Relaxed point defects in La2BiCuS5 (Pnma)

Each is one defect in a periodic cell, named by the atoms that it adds and removes. Nearby atoms may have rearranged, and its site needn't be the most stable one. Unless it was free, the lattice is the bulk crystal's, which may come from another functional.

La in place of one S atom (Bi12Cu12La25S59, charge +5), relaxed in r2SCAN:
108
Lattice="0 -11.9939 0 -12.0602 0 0 0 0 -17.0747" pbc="T T T"
Cu -1.068 -2.98 -17.046
Cu -10.417 -2.199 -16.774
Cu -2.32 -11.007 -16.666
S -4.58 -11.014 -16.634
S -4.881 -3.003 -16.605
S -4.755 -6.986 -16.538
S -1.024 -9.12 -15.905
S -1.034 -5.015 -15.877
S -1.123 -1.007 -15.786
S -9.87 -9.174 -15.378
La -7.551 -7.035 -15.417
La -7.47 -10.96 -15.34
La -7.57 -3.022 -15.308
S -9.776 -4.953 -15.236
S -9.815 -0.888 -15.189
Bi -3.625 -4.991 -14.813
Bi -3.619 -8.922 -14.677
Bi -3.674 -1.077 -14.635
La -11.674 -6.991 -14.153
La -11.766 -3.038 -14.03
La -11.84 -10.982 -13.749
S -6.169 -5.006 -13.665
S -6.148 -8.999 -13.615
S -6.204 -0.999 -13.593
S -2.839 -11.009 -13.074
S -2.81 -6.945 -13.129
S -2.831 -3.037 -13.086
S -8.973 -7.011 -12.684
S -8.997 -10.979 -12.629
S -8.929 -2.981 -12.596
S -0.149 -5.023 -11.997
S -0.159 -8.934 -11.924
S -0.162 -1.044 -11.888
La -5.628 -6.979 -11.479
La -5.642 -3.017 -11.467
La -5.603 -10.994 -11.434
Bi -9.659 -4.996 -10.951
Bi -9.609 -8.969 -10.936
Bi -9.614 -1.009 -10.893
S -3.717 -8.976 -10.506
S -3.737 -4.991 -10.468
S -3.726 -1.02 -10.473
La -1.568 -10.993 -10.158
La -1.548 -6.975 -10.223
La -1.548 -3.01 -10.196
S -7.079 -8.984 -9.786
S -7.108 -5.023 -9.782
S -7.087 -0.97 -9.756
S -10.742 -10.986 -9.141
S -10.739 -6.966 -9.15
S -10.747 -3.006 -9.143
Cu -4.866 -8.976 -8.576
Cu -4.957 -4.957 -8.57
Cu -7.122 -3.006 -8.605
Cu -4.898 -1.026 -8.552
Cu -7.196 -10.954 -8.517
Cu -7.181 -7.016 -8.526
S -1.276 -8.968 -8.063
S -1.234 -5.007 -8.04
S -1.235 -0.989 -8.037
S -4.938 -11.002 -7.415
S -4.924 -6.963 -7.398
S -4.974 -2.992 -7.335
La -10.514 -8.971 -7.082
La -10.42 -4.996 -6.983
La -10.439 -0.973 -6.992
S -8.287 -2.981 -6.672
S -8.297 -10.865 -6.519
S -8.286 -7.093 -6.531
Bi -2.365 -10.988 -6.329
Bi -2.372 -6.945 -6.307
Bi -2.408 -3.019 -6.322
La -6.153 -8.971 -5.722
La -6.399 -0.986 -5.655
La -6.376 -4.992 -5.611
S -11.869 -3.033 -5.28
S -11.862 -10.904 -5.236
S -11.82 -6.968 -5.202
S -3.241 -8.987 -4.643
S -3.174 -4.984 -4.611
S -3.127 -0.997 -4.627
S -9.059 -4.951 -4.073
S -9.106 -0.965 -4.033
S -5.629 -10.99 -3.522
S -5.882 -7.023 -3.459
S -5.853 -2.953 -3.472
La -0.493 -1.032 -3.413
La -0.684 -8.819 -3.242
La -0.499 -4.932 -3.115
Bi -8.391 -2.974 -2.491
Bi -8.01 -11.091 -2.343
Bi -8.403 -6.876 -2.343
S -10.423 -9.764 -2.094
S -2.325 -6.94 -1.885
S -2.295 -2.995 -1.91
S -1.864 -11.072 -1.82
La -4.464 -8.943 -1.663
La -4.511 -4.994 -1.71
La -4.372 -1.033 -1.713
S -11.095 -2.804 -1.612
S -11.012 -6.491 -1.315
S -7.365 -5.161 -0.676
S -7.209 -9.038 -0.521
S -7.312 -0.888 -0.548
Cu -10.511 -8.328 -0.251
La -11.39 -11.225 -0.059
Cu -10.905 -4.576 -0.066
Cu -0.976 -7.098 -0.047

La in place of one S atom (Bi12Cu12La25S59, charge -1), loosely relaxed in r2SCAN:
108
Lattice="0 -11.9939 0 -12.0602 0 0 0 0 -17.0747" pbc="T T T"
Cu -1.05 -2.996 -17.02
Cu -2.369 -10.812 -16.721
Cu -10.415 -2.353 -16.687
S -4.6 -11.005 -16.634
S -4.676 -6.956 -16.519
S -4.7 -3.009 -16.527
S -1.024 -9.119 -15.84
S -1.035 -5.05 -15.837
S -1.138 -1.067 -15.7
La -7.525 -10.966 -15.538
S -9.842 -9.137 -15.36
La -7.53 -6.982 -15.425
La -7.492 -3.003 -15.401
S -9.759 -4.958 -15.227
S -9.83 -0.93 -15.183
Bi -3.617 -4.999 -14.793
Bi -3.617 -8.921 -14.666
Bi -3.676 -1.068 -14.647
La -11.62 -7.033 -14.106
La -11.725 -3.04 -13.949
La -11.785 -11.016 -13.749
S -6.165 -9.016 -13.63
S -6.14 -5.003 -13.625
S -6.217 -0.976 -13.602
S -2.871 -10.994 -13.035
S -2.878 -6.975 -13.047
S -2.884 -3.012 -13.03
S -8.976 -10.997 -12.592
S -8.95 -7.022 -12.634
S -8.935 -2.996 -12.571
S -0.162 -5.048 -11.961
S -0.169 -8.914 -11.913
S -0.176 -1.072 -11.854
La -5.583 -10.995 -11.472
La -5.592 -7 -11.494
La -5.6 -3.012 -11.482
Bi -9.646 -8.995 -10.895
Bi -9.659 -5.011 -10.912
Bi -9.63 -1.016 -10.876
S -3.742 -8.997 -10.401
S -3.744 -5.007 -10.403
S -3.743 -1.007 -10.396
La -1.489 -11.006 -10.191
La -1.509 -6.999 -10.197
La -1.505 -3.017 -10.186
S -7.08 -8.994 -9.825
S -7.083 -5.017 -9.828
S -7.074 -0.999 -9.812
S -10.753 -10.989 -9.122
S -10.74 -6.982 -9.119
S -10.742 -3.033 -9.122
Cu -7.102 -10.991 -8.589
Cu -7.105 -7.004 -8.576
Cu -7.092 -3.015 -8.612
Cu -4.961 -8.996 -8.488
Cu -4.96 -4.996 -8.491
Cu -4.96 -0.998 -8.485
S -1.275 -8.967 -8.005
S -1.261 -5.008 -8.001
S -1.252 -1.015 -7.996
S -5.011 -10.994 -7.28
S -5.003 -7.006 -7.279
S -5.008 -2.989 -7.28
La -10.53 -8.981 -6.955
La -10.478 -5.006 -6.925
La -10.485 -1.017 -6.929
S -8.325 -10.963 -6.683
S -8.294 -3.021 -6.707
S -8.303 -7.031 -6.643
Bi -2.406 -10.971 -6.267
Bi -2.414 -2.998 -6.279
Bi -2.41 -6.994 -6.236
La -6.432 -4.993 -5.591
La -6.417 -9.038 -5.523
La -6.5 -0.95 -5.526
S -11.895 -10.934 -5.258
S -11.915 -6.918 -5.203
S -11.916 -3.07 -5.229
S -3.106 -9.001 -4.554
S -3.184 -4.988 -4.566
S -3.085 -0.987 -4.575
S -9.198 -1.029 -4.168
S -9.293 -8.895 -4.074
S -9.062 -4.958 -4.038
S -5.85 -2.974 -3.456
S -5.839 -10.984 -3.409
S -5.866 -6.982 -3.432
La -0.35 -0.99 -3.324
La -0.243 -8.867 -3.107
La -0.512 -4.983 -3.064
Bi -8.387 -2.849 -2.447
Bi -8.374 -6.891 -2.305
Bi -9.467 -10.654 -2.239
S -2.28 -7.015 -1.902
S -2.284 -2.968 -1.885
S -1.857 -11.026 -1.835
La -4.475 -8.993 -1.747
La -4.451 -4.988 -1.662
La -4.488 -0.982 -1.738
S -11.073 -2.914 -1.553
S -11.024 -6.712 -1.289
S -7.27 -4.984 -0.565
Cu -10.304 -8.69 -0.475
S -7.166 -8.871 -0.444
S -7.268 -1.05 -0.447
La -11.469 -11.344 -0.019
Cu -1.027 -7.122 0
Cu -10.972 -4.749 -0.042

La in place of one S atom (Bi12Cu12La25S59, charge -3), relaxed in r2SCAN:
108
Lattice="0 -11.9939 0 -12.0602 0 0 0 0 -17.0747" pbc="T T T"
Cu -1.143 -6.977 -17.055
Cu -1.131 -3.024 -17.06
Cu -1.267 -10.998 -17.048
S -4.846 -10.992 -16.492
S -4.798 -6.98 -16.489
S -4.802 -3.015 -16.49
S -1.115 -9 -15.852
S -1.112 -1 -15.852
S -1.081 -4.999 -15.822
S -9.851 -8.987 -15.27
La -7.603 -6.973 -15.329
S -9.847 -4.997 -15.266
La -7.603 -3.02 -15.328
S -9.851 -1.004 -15.27
La -7.493 -10.992 -15.045
Bi -3.66 -9.007 -14.764
Bi -3.643 -4.997 -14.757
Bi -3.658 -0.99 -14.768
La -11.732 -10.993 -14.118
La -11.702 -7.009 -14.126
La -11.701 -2.992 -14.127
S -6.165 -4.998 -13.598
S -6.145 -8.955 -13.533
S -6.143 -1.037 -13.537
S -2.848 -10.996 -13.107
S -2.825 -7.009 -13.109
S -2.82 -2.984 -13.112
S -9.011 -10.995 -12.563
S -8.973 -7.027 -12.633
S -8.973 -2.971 -12.634
S -0.138 -9.014 -11.991
S -0.106 -4.999 -12.037
S -0.137 -0.982 -11.992
La -5.52 -6.996 -11.485
La -5.521 -2.997 -11.489
La -5.515 -10.994 -11.409
Bi -9.657 -8.98 -10.897
Bi -9.63 -4.999 -10.948
Bi -9.657 -1.02 -10.897
S -3.674 -4.996 -10.478
S -3.689 -8.995 -10.436
S -3.688 -1.002 -10.435
La -1.476 -6.983 -10.203
La -1.475 -3.01 -10.204
La -1.497 -10.996 -9.997
S -7.016 -4.996 -9.954
S -7.065 -9.01 -9.84
S -7.064 -0.983 -9.841
S -10.742 -6.91 -9.194
S -10.741 -3.086 -9.193
S -10.707 -10.997 -9.123
Cu -7.06 -6.957 -8.727
Cu -7.053 -3.033 -8.726
Cu -4.864 -4.997 -8.562
Cu -6.869 -10.994 -8.463
Cu -4.846 -9.052 -8.496
Cu -4.846 -0.942 -8.496
S -1.232 -8.879 -8.119
S -1.231 -1.116 -8.115
S -1.292 -4.997 -8.042
S -4.994 -6.989 -7.394
S -4.991 -3.004 -7.393
S -4.864 -10.993 -7.267
La -10.524 -8.895 -7.025
La -10.52 -1.103 -7.022
S -8.291 -6.878 -6.865
La -10.578 -5 -6.909
S -8.289 -3.122 -6.866
S -8.317 -10.995 -6.627
Bi -2.465 -7.097 -6.196
Bi -2.463 -2.895 -6.195
La -6.455 -4.999 -5.67
La -6.284 -8.986 -5.606
La -6.282 -1.011 -5.605
Bi -0.188 -10.996 -5.363
S -12.008 -6.966 -5.119
S -12.005 -3.027 -5.12
S -3.239 -4.996 -4.607
S -3.393 -8.947 -4.534
S -3.395 -1.044 -4.533
S -9.035 -8.444 -4.359
S -9.029 -1.555 -4.358
S -9.217 -5.001 -3.988
La -9.356 -10.998 -3.791
S -6.196 -10.996 -3.407
S -5.987 -6.916 -3.421
S -5.984 -3.082 -3.42
La -0.826 -8.943 -3.037
La -0.562 -4.994 -3.044
La -0.83 -1.048 -3.036
Bi -8.488 -6.931 -2.321
Bi -8.485 -3.072 -2.322
S -2.553 -10.993 -1.861
La -4.628 -8.978 -1.76
S -2.459 -6.923 -1.827
S -2.459 -3.072 -1.825
La -4.63 -1.015 -1.757
La -4.62 -5.001 -1.637
S -11.362 -10.987 -1.424
S -11.163 -6.997 -1.369
S -11.159 -2.988 -1.371
Bi -8.661 -10.994 -0.774
S -7.367 -5.002 -0.461
S -7.209 -8.819 -0.412
S -7.215 -1.18 -0.416
Cu -11.119 -8.938 -0.092
Cu -11.068 -4.994 -0.126
Cu -11.116 -1.043 -0.095

La in place of one S atom (Bi12Cu12La25S59, charge +2, atomic moments summing to 0.4 μB), relaxed in r2SCAN:
108
Lattice="0 -11.9939 0 -12.0602 0 0 0 0 -17.0747" pbc="T T T"
Cu -1.075 -7.069 -17.036
Cu -1.057 -2.99 -17.028
Cu -2.305 -10.977 -16.704
Cu -10.429 -2.309 -16.724
S -4.56 -11.01 -16.646
S -4.744 -6.996 -16.547
S -4.748 -2.982 -16.539
S -1.015 -9.109 -15.872
S -1.041 -5.032 -15.844
S -1.098 -1.021 -15.768
La -7.461 -11 -15.451
La -7.551 -7.005 -15.447
La -7.519 -3.012 -15.388
S -9.86 -9.198 -15.306
S -9.787 -4.967 -15.212
S -9.838 -0.943 -15.158
Bi -3.647 -5.006 -14.797
Bi -3.612 -8.93 -14.677
Bi -3.655 -1.082 -14.649
La -11.683 -7.017 -14.087
La -11.752 -3.043 -13.992
La -11.851 -10.985 -13.767
S -6.153 -9.009 -13.64
S -6.155 -5.014 -13.641
S -6.187 -0.989 -13.601
S -2.845 -6.968 -13.08
S -2.854 -3.042 -13.059
S -2.855 -10.994 -13.037
S -8.965 -7.027 -12.651
S -9 -10.992 -12.615
S -8.934 -2.996 -12.576
S -0.163 -5.03 -11.957
S -0.18 -8.933 -11.883
S -0.182 -1.058 -11.86
La -5.587 -10.992 -11.462
La -5.611 -6.992 -11.492
La -5.627 -3.016 -11.476
Bi -9.632 -8.988 -10.899
Bi -9.652 -5.011 -10.923
Bi -9.622 -1.01 -10.892
S -3.736 -8.984 -10.414
S -3.745 -5.004 -10.415
S -3.737 -1.013 -10.413
La -1.545 -6.986 -10.162
La -1.546 -3.019 -10.155
La -1.561 -10.996 -10.115
S -7.072 -8.996 -9.825
S -7.087 -5.005 -9.812
S -7.071 -0.992 -9.81
S -10.769 -10.982 -9.117
S -10.758 -6.987 -9.121
S -10.748 -3.023 -9.132
Cu -7.108 -10.99 -8.581
Cu -7.103 -7.001 -8.588
Cu -7.111 -3 -8.588
Cu -4.951 -8.987 -8.499
Cu -4.955 -4.999 -8.5
Cu -4.948 -0.99 -8.497
S -1.269 -8.972 -8.003
S -1.254 -5.004 -8.011
S -1.257 -1.014 -8.008
S -4.988 -10.983 -7.296
S -4.998 -7.004 -7.284
S -5.006 -2.984 -7.297
La -10.501 -8.974 -6.963
La -10.484 -0.993 -6.974
La -10.454 -4.997 -6.948
S -8.318 -10.973 -6.664
S -8.302 -7.015 -6.663
S -8.307 -2.962 -6.665
Bi -2.421 -3.001 -6.278
Bi -2.405 -10.965 -6.218
Bi -2.407 -6.996 -6.231
La -6.42 -9.019 -5.565
La -6.42 -4.987 -5.596
La -6.425 -0.949 -5.566
S -11.912 -3.069 -5.255
S -11.884 -10.948 -5.218
S -11.911 -6.912 -5.206
S -3.205 -4.987 -4.576
S -3.084 -0.996 -4.562
S -3.031 -8.992 -4.513
S -9.039 -4.971 -4.061
S -9.295 -0.989 -4.059
S -9.332 -8.905 -4.049
S -5.756 -10.988 -3.453
S -5.856 -2.968 -3.451
S -5.857 -6.997 -3.446
La -0.352 -1.049 -3.313
La -0.22 -8.867 -3.12
La -0.586 -4.97 -3.093
Bi -8.931 -10.896 -2.404
Bi -8.368 -6.93 -2.353
Bi -8.367 -2.951 -2.401
S -2.276 -7.019 -1.892
S -2.297 -2.969 -1.881
S -1.71 -11.035 -1.807
La -4.484 -8.993 -1.74
La -4.479 -4.993 -1.658
La -4.491 -0.997 -1.738
S -11.069 -2.982 -1.561
S -11.016 -6.69 -1.42
S -7.301 -4.984 -0.564
S -7.285 -9.001 -0.509
S -7.364 -0.987 -0.479
La -11.342 -11.271 -0.03
Cu -10.641 -8.252 -0.012
Cu -10.977 -4.775 -0.044

La in place of one S atom (Bi12Cu12La25S59, charge +4, atomic moments summing to 0.6 μB), loosely relaxed in r2SCAN:
108
Lattice="0 -11.9939 0 -12.0602 0 0 0 0 -17.0747" pbc="T T T"
Cu -1.065 -2.982 -17.042
Cu -10.409 -2.202 -16.763
Cu -2.285 -10.996 -16.675
S -4.566 -11.006 -16.61
S -4.778 -3.059 -16.552
S -4.742 -6.989 -16.522
S -1.01 -9.13 -15.894
S -1.033 -5.014 -15.865
S -1.106 -1.002 -15.78
La -7.448 -11.01 -15.435
S -9.85 -9.189 -15.387
La -7.544 -7.037 -15.434
La -7.521 -3.015 -15.368
S -9.764 -4.956 -15.241
S -9.809 -0.897 -15.169
Bi -3.612 -5.008 -14.794
Bi -3.614 -8.931 -14.665
Bi -3.658 -1.084 -14.625
La -11.66 -6.994 -14.161
La -11.742 -3.049 -14.04
La -11.821 -10.983 -13.766
S -6.157 -5.027 -13.655
S -6.152 -9.016 -13.638
S -6.188 -0.999 -13.597
S -2.832 -11.014 -13.061
S -2.807 -6.972 -13.094
S -2.833 -3.041 -13.068
S -8.968 -7.013 -12.695
S -8.985 -10.987 -12.639
S -8.91 -2.987 -12.6
S -0.141 -5.028 -12.005
S -0.156 -8.937 -11.934
S -0.166 -1.051 -11.905
La -5.619 -6.991 -11.486
La -5.647 -3.019 -11.475
La -5.605 -10.996 -11.447
Bi -9.605 -8.978 -10.945
Bi -9.653 -4.995 -10.948
Bi -9.614 -1.015 -10.904
S -3.725 -8.986 -10.482
S -3.745 -4.996 -10.451
S -3.738 -1.024 -10.45
La -1.569 -10.998 -10.165
La -1.545 -6.976 -10.226
La -1.549 -3.016 -10.2
S -7.079 -8.981 -9.802
S -7.107 -5.026 -9.787
S -7.091 -0.975 -9.777
S -10.753 -10.984 -9.151
S -10.736 -6.973 -9.152
S -10.744 -3.011 -9.136
Cu -4.881 -8.986 -8.553
Cu -4.966 -4.97 -8.551
Cu -7.117 -3.005 -8.609
Cu -7.195 -10.956 -8.547
Cu -7.199 -7.017 -8.529
Cu -4.939 -1.037 -8.538
S -1.278 -8.969 -8.069
S -1.229 -5.007 -8.054
S -1.232 -0.993 -8.04
S -4.967 -11.01 -7.396
S -4.958 -6.977 -7.368
S -4.99 -3.001 -7.316
La -10.514 -8.973 -7.074
La -10.425 -5.004 -6.97
La -10.428 -0.969 -6.986
S -8.294 -2.987 -6.682
S -8.304 -10.886 -6.563
S -8.3 -7.09 -6.533
Bi -2.388 -11 -6.341
Bi -2.386 -6.935 -6.321
Bi -2.412 -3.024 -6.325
La -6.196 -9.005 -5.644
La -6.403 -4.994 -5.598
La -6.413 -0.991 -5.628
S -11.871 -3.024 -5.28
S -11.876 -10.901 -5.235
S -11.83 -6.972 -5.199
S -3.262 -8.98 -4.658
S -3.162 -4.984 -4.608
S -3.115 -1.006 -4.635
S -9.051 -4.91 -4.052
S -9.111 -0.911 -4.059
S -5.588 -11.048 -3.485
S -5.846 -2.962 -3.469
S -5.866 -7.003 -3.45
La -0.497 -1.016 -3.393
La -0.752 -8.826 -3.273
La -0.481 -4.927 -3.111
Bi -8.101 -10.799 -2.568
Bi -8.37 -2.868 -2.451
Bi -8.387 -6.87 -2.362
S -10.517 -9.702 -2.097
S -2.331 -6.944 -1.874
S -2.291 -2.991 -1.911
S -1.911 -11.077 -1.843
La -4.481 -8.964 -1.659
La -4.507 -4.991 -1.694
La -4.432 -1.047 -1.664
S -11.091 -2.784 -1.605
S -11.014 -6.478 -1.309
S -7.36 -5.119 -0.672
S -7.205 -9.006 -0.533
S -7.27 -1.01 -0.467
Cu -10.516 -8.302 -0.227
La -11.335 -11.241 -0.09
Cu -10.905 -4.569 -0.062
Cu -0.969 -7.101 -0.042

La in place of one S atom (Bi12Cu12La25S59, charge -2, atomic moments summing to 0.7 μB), loosely relaxed in r2SCAN:
108
Lattice="0 -11.9939 0 -12.0602 0 0 0 0 -17.0747" pbc="T T T"
Cu -1.16 -6.977 -17.043
Cu -1.157 -3.024 -17.048
S -4.85 -10.992 -16.495
S -4.818 -6.978 -16.493
S -4.821 -3.018 -16.493
S -1.114 -9.009 -15.867
S -1.114 -0.991 -15.868
S -1.088 -5 -15.82
S -9.86 -8.989 -15.271
La -7.61 -6.971 -15.327
S -9.855 -4.997 -15.254
La -7.611 -3.022 -15.327
S -9.862 -1.004 -15.274
La -7.492 -10.991 -15.035
Bi -3.656 -9.004 -14.765
Bi -3.649 -4.999 -14.757
Bi -3.657 -0.994 -14.769
La -11.744 -10.998 -14.115
La -11.715 -7.004 -14.115
La -11.717 -2.996 -14.117
S -6.168 -4.997 -13.589
S -6.141 -8.957 -13.524
S -6.14 -1.037 -13.528
S -2.842 -10.997 -13.112
S -2.814 -7.009 -13.109
S -2.811 -2.986 -13.113
S -9.02 -10.996 -12.571
S -8.986 -7.027 -12.643
S -8.987 -2.97 -12.643
S -0.136 -9.014 -11.976
S -0.106 -4.999 -12.01
S -0.134 -0.983 -11.975
La -5.49 -6.994 -11.48
La -5.49 -2.999 -11.483
La -5.484 -10.994 -11.395
Bi -9.617 -4.999 -10.96
Bi -9.645 -8.979 -10.909
Bi -9.645 -1.02 -10.908
S -3.645 -4.996 -10.466
S -3.658 -8.995 -10.419
S -3.657 -1.001 -10.418
La -1.462 -6.988 -10.174
La -1.461 -3.005 -10.173
La -1.481 -10.994 -10
S -6.999 -4.996 -9.959
S -7.05 -9.011 -9.846
S -7.049 -0.983 -9.847
S -10.733 -6.902 -9.191
S -10.732 -3.094 -9.191
S -10.691 -10.996 -9.124
Cu -7.044 -6.958 -8.732
Cu -7.04 -3.034 -8.732
Cu -4.861 -4.997 -8.565
Cu -6.882 -10.995 -8.473
Cu -4.844 -9.052 -8.498
Cu -4.845 -0.943 -8.498
S -1.203 -8.916 -8.059
S -1.205 -1.077 -8.056
S -1.274 -4.997 -8.028
S -4.983 -6.993 -7.397
S -4.981 -3.002 -7.396
S -4.872 -10.994 -7.269
La -10.471 -8.868 -7.067
La -10.47 -1.13 -7.064
S -8.268 -6.877 -6.864
La -10.572 -4.999 -6.9
S -8.267 -3.123 -6.865
S -8.319 -10.996 -6.628
Bi -2.46 -7.089 -6.192
Bi -2.459 -2.903 -6.192
La -6.425 -5 -5.673
La -6.286 -8.989 -5.629
La -6.285 -1.009 -5.628
Bi -0.195 -10.995 -5.381
S -12.018 -6.957 -5.117
S -12.015 -3.035 -5.117
S -3.254 -4.996 -4.599
S -3.363 -8.968 -4.546
S -3.361 -1.023 -4.547
S -9.124 -8.446 -4.386
S -9.114 -1.553 -4.384
S -9.209 -4.999 -3.998
La -9.284 -10.998 -3.756
S -6.239 -10.995 -3.428
S -5.995 -6.941 -3.441
S -5.993 -3.057 -3.44
La -0.849 -8.904 -3.01
La -0.574 -4.993 -3.033
La -0.852 -1.085 -3.009
Bi -8.503 -6.938 -2.334
Bi -8.5 -3.064 -2.334
S -2.567 -10.994 -1.873
La -4.648 -8.978 -1.751
S -2.482 -6.919 -1.813
S -2.484 -3.077 -1.815
La -4.65 -1.018 -1.749
La -4.655 -5 -1.642
S -11.368 -10.984 -1.508
S -11.172 -6.991 -1.364
S -11.171 -2.99 -1.364
Bi -8.683 -10.996 -0.733
S -7.403 -5.003 -0.49
S -7.222 -8.825 -0.413
S -7.224 -1.176 -0.415
Cu -11.121 -8.94 -0.095
Cu -11.072 -4.992 -0.115
Cu -11.122 -1.031 -0.102
Cu -1.259 -10.997 -0.003

La in place of one Cu atom (Bi12Cu11La25S60, charge +2), loosely relaxed in r2SCAN:
108
Lattice="0 -11.9939 0 -12.0602 0 0 0 0 -17.0747" pbc="T T T"
Cu -1.096 -10.996 -17.039
Cu -1.095 -7.004 -17.049
Cu -1.095 -2.998 -17.049
S -4.744 -10.993 -16.525
S -4.741 -7.002 -16.534
S -4.741 -2.989 -16.535
S -1.022 -8.999 -15.835
S -1.038 -5 -15.846
S -1.022 -1.001 -15.836
La -7.545 -10.994 -15.409
La -7.55 -7 -15.44
La -7.55 -2.992 -15.439
S -9.752 -9.008 -15.186
S -9.76 -4.997 -15.22
S -9.752 -0.986 -15.185
Bi -3.592 -8.977 -14.796
Bi -3.588 -4.997 -14.786
Bi -3.591 -1.019 -14.797
La -11.629 -10.997 -14.16
La -11.66 -6.985 -14.141
La -11.659 -3.015 -14.141
S -6.113 -8.983 -13.656
S -6.14 -4.998 -13.674
S -6.111 -1.014 -13.657
S -2.779 -10.996 -13.113
S -2.779 -6.986 -13.115
S -2.778 -3.008 -13.114
S -8.981 -6.942 -12.618
S -8.982 -3.055 -12.618
S -8.784 -10.996 -12.449
S -0.121 -9.015 -11.98
S -0.109 -4.999 -11.952
S -0.122 -0.983 -11.98
La -5.348 -10.997 -11.674
La -5.409 -6.936 -11.592
La -5.407 -3.06 -11.592
Bi -9.69 -8.867 -11.005
Bi -9.692 -1.133 -11.005
Bi -9.643 -4.999 -10.838
S -3.626 -9.011 -10.41
S -3.629 -4.998 -10.361
S -3.629 -0.988 -10.404
La -1.462 -6.989 -10.155
La -1.462 -3.01 -10.155
La -1.451 -10.997 -10.139
S -6.923 -8.726 -10.016
S -6.925 -1.271 -10.019
S -6.99 -4.998 -9.906
S -10.752 -6.992 -9.056
S -10.754 -3.005 -9.057
S -10.591 -10.996 -8.928
La -7.761 -10.997 -8.831
Cu -4.984 -8.972 -8.562
Cu -7.09 -6.893 -8.576
Cu -7.09 -3.1 -8.577
Cu -4.99 -1.037 -8.554
Cu -4.95 -5 -8.494
S -1.249 -9.011 -7.98
S -1.24 -4.997 -7.958
S -1.249 -0.984 -7.979
S -5.216 -10.997 -7.402
S -4.995 -7.005 -7.272
S -4.997 -2.996 -7.268
La -10.525 -4.995 -6.842
La -10.62 -8.935 -6.745
S -8.313 -7.027 -6.665
S -8.312 -2.967 -6.665
La -10.622 -1.062 -6.744
S -8.481 -10.994 -6.22
Bi -2.478 -10.994 -6.193
Bi -2.433 -6.987 -6.194
Bi -2.434 -3.006 -6.192
La -6.446 -4.998 -5.562
La -6.405 -8.96 -5.466
La -6.407 -1.035 -5.464
S -0.004 -10.996 -5.079
S -11.969 -6.97 -5.05
S -11.971 -3.022 -5.051
S -3.276 -8.997 -4.568
S -3.271 -0.998 -4.565
S -3.214 -4.997 -4.55
S -9.186 -4.999 -4.002
S -9.261 -8.95 -3.917
S -9.253 -1.049 -3.918
S -5.916 -10.995 -3.391
S -5.922 -6.98 -3.404
S -5.924 -3.013 -3.403
La -0.441 -8.983 -2.916
La -0.445 -4.992 -2.928
La -0.443 -1.006 -2.914
Bi -8.467 -10.993 -2.296
Bi -8.471 -6.975 -2.301
Bi -8.472 -3.025 -2.298
S -2.323 -10.993 -1.877
S -2.324 -7.002 -1.884
S -2.326 -2.993 -1.884
La -4.51 -4.998 -1.65
La -4.516 -8.998 -1.638
La -4.515 -0.998 -1.637
S -11.041 -10.992 -1.25
S -11.041 -6.991 -1.245
S -11.043 -2.998 -1.245
S -7.311 -9.005 -0.529
S -7.278 -4.999 -0.502
S -7.311 -0.993 -0.529
Cu -10.962 -8.995 -0.035
Cu -10.976 -4.995 -0.048
Cu -10.962 -0.995 -0.035
